Relaxed structures from a DFT study of the gas-phase protolysis WOF4 + CH3OH → WO(CH3O)F3 + HF

They can include metastable forms and fragments. Learned potentials proposed many of the starting structures.

A free molecule (1 C, 3 F, 3 H, 2 O and 1 W atoms, singlet), relaxed in ωB97X-D3(BJ):
10
pbc="F F F"
W -0.465 -0.808 0.953
C 0.723 1.105 -1.126
H -0.067 1.856 -1.282
H 1.706 1.597 -1.149
H 0.672 0.338 -1.916
O 0.559 0.486 0.136
F -2.02 -1.833 1.042
F -1.493 0.516 1.77
F -0.151 -1.845 -0.579
O 0.535 -1.412 2.151

The reactants' complex (1 C, 4 F, 4 H, 2 O and 1 W atoms, singlet), relaxed in ωB97X-D3(BJ):
12
pbc="F F F"
W -0.542 -1.291 0.66
F 1.295 -1.163 0.935
F -2.192 -0.861 -0.108
F -0.202 -2.34 -0.835
F -0.731 0.232 1.728
O -0.976 -2.47 1.763
C 0.862 1.502 -0.547
H 1.769 1.076 -0.103
H 1.123 2.058 -1.459
H 0.368 2.161 0.183
O 0.011 0.392 -0.885
H -0.786 0.704 -1.333
